Relaxed structures: P63mc MgTe(10-10) on P-3m1 CaMg2As2(0001)

2 cells of MgTe(10-10) on 4 of CaMg2As2(0001), with [1-213] along [11-20]; the film is strained by +1.0% and −4.8% in the plane and +1.9% along its normal. The learned potential PET-MAD placed the film on the substrate, for up to three pairs of terminations. DFT then relaxed up to 6 Å on each side of the interface, with the rest of the substrate held and the rest of the film rigid, and the same atoms of each slab alone.

The interface (24 As, 12 Ca, 44 Mg and 20 Te atoms), relaxed in r2SCAN+rVV10:
100
Lattice="8.6709 0 0 -4.3354 7.5092 0 0 0 53.76" pbc="T T F"
Mg 2.165 1.256 7.268
Mg 6.5 1.256 7.268
Mg -0.003 5.011 7.268
Mg 4.333 5.011 7.268
As -0.002 2.506 7.887
As 4.334 2.506 7.887
As -2.17 6.261 7.887
As 2.166 6.261 7.887
Ca 0.004 0.004 9.721
Ca 4.339 0.004 9.721
Ca -2.164 3.759 9.721
Ca 2.171 3.759 9.721
As 2.168 1.251 11.469
As 6.503 1.251 11.469
As 0 5.006 11.469
As 4.336 5.006 11.469
Mg 0 2.503 12.287
Mg 4.335 2.503 12.287
Mg -2.168 6.258 12.287
Mg 2.168 6.258 12.287
Mg 2.168 1.252 14.189
Mg 6.503 1.252 14.189
Mg 0 5.006 14.189
Mg 4.335 5.006 14.189
As 0 2.503 15.008
As 4.335 2.503 15.008
As -2.168 6.258 15.008
As 2.168 6.258 15.008
Ca 0 0 16.788
Ca 4.335 0 16.788
Ca -2.168 3.755 16.788
Ca 2.168 3.755 16.788
As 2.168 1.252 18.568
As 6.503 1.252 18.568
As 0 5.006 18.568
As 4.335 5.006 18.568
Mg 0 2.503 19.386
Mg 4.335 2.503 19.386
Mg -2.168 6.258 19.386
Mg 2.168 6.258 19.386
Mg 2.168 1.252 21.288
Mg 6.503 1.252 21.288
Mg 0 5.006 21.288
Mg 4.335 5.006 21.288
As -0.018 2.513 22.108
As 4.349 2.494 22.101
As -2.154 6.249 22.1
As 2.15 6.268 22.108
Ca 2.177 3.748 23.826
Ca -4.326 7.502 23.826
Ca 4.324 0.005 23.91
Ca 6.491 3.76 23.908
As 2.159 1.254 25.442
As 4.327 5.009 25.442
As 6.505 1.248 25.932
As 0.002 5.003 25.932
Mg 0.128 2.427 26.432
Mg 4.168 2.597 26.411
Mg 2.297 6.182 26.432
Mg -2.335 6.352 26.412
Mg 6.372 1.325 28.608
Mg -0.131 5.08 28.608
Te 4.05 2.663 29.146
Te -2.453 6.418 29.146
Te -0.31 2.68 30.011
Te 1.858 6.434 30.011
Mg 2.067 1.305 30.337
Mg 4.236 5.059 30.337
Mg -1.149 3.16 32.719
Mg 1.018 6.916 32.719
Te 2.948 0.797 32.881
Te 5.117 4.551 32.881
Te 7.223 0.831 34.216
Mg 3.131 3.195 34.174
Te 0.719 4.585 34.216
Mg -3.372 6.949 34.174
Mg 6.383 1.317 36.829
Te 3.972 2.708 36.787
Mg -0.12 5.072 36.829
Te -2.531 6.462 36.787
Mg 2.047 1.317 38.193
Te -0.364 2.708 38.234
Mg 4.215 5.072 38.193
Te 1.803 6.462 38.234
Te 2.888 0.83 40.806
Mg -1.204 3.194 40.847
Te 5.056 4.585 40.806
Mg 0.964 6.949 40.847
Mg 3.088 3.217 42.156
Mg -3.415 6.972 42.156
Te 7.189 0.851 42.299
Te 0.685 4.606 42.299
Te 3.918 2.744 44.784
Te -2.585 6.499 44.784
Mg 6.386 1.313 44.995
Mg -0.117 5.067 44.995
Mg 1.563 1.601 45.571
Mg 3.731 5.356 45.571
Te -0.586 2.833 46.52
Te 1.581 6.587 46.52

The strained slab of P63mc MgTe(10-10) alone (20 Mg and 20 Te atoms), relaxed in r2SCAN+rVV10:
40
Lattice="8.6709 0 0 -4.3354 7.5092 0 0 0 32" pbc="T T F"
Te 3.754 2.831 6.991
Te -2.752 6.586 6.991
Mg 5.899 1.6 7.944
Mg -0.602 5.355 7.939
Mg 2.053 1.312 8.514
Mg 4.221 5.066 8.515
Te -0.415 2.743 8.727
Te 1.753 6.499 8.728
Te 2.856 0.85 11.212
Te 5.025 4.604 11.212
Mg -1.246 3.216 11.355
Mg 0.922 6.97 11.355
Te 7.228 0.828 12.705
Mg 3.136 3.192 12.663
Te 0.724 4.582 12.705
Mg -3.367 6.946 12.663
Mg 6.388 1.314 15.318
Te 3.977 2.705 15.276
Mg -0.115 5.069 15.318
Te -2.526 6.459 15.276
Mg 2.052 1.315 16.682
Te -0.359 2.705 16.724
Mg 4.22 5.069 16.682
Te 1.808 6.46 16.724
Te 2.893 0.828 19.295
Mg -1.199 3.191 19.337
Te 5.06 4.582 19.295
Mg 0.969 6.946 19.337
Mg 3.093 3.214 20.646
Mg -3.41 6.969 20.646
Te 7.194 0.848 20.789
Te 0.69 4.603 20.789
Te 3.923 2.742 23.273
Te -2.58 6.496 23.273
Mg 6.391 1.31 23.484
Mg -0.112 5.065 23.484
Mg 1.568 1.599 24.061
Mg 3.735 5.353 24.061
Te -0.581 2.83 25.009
Te 1.586 6.585 25.009
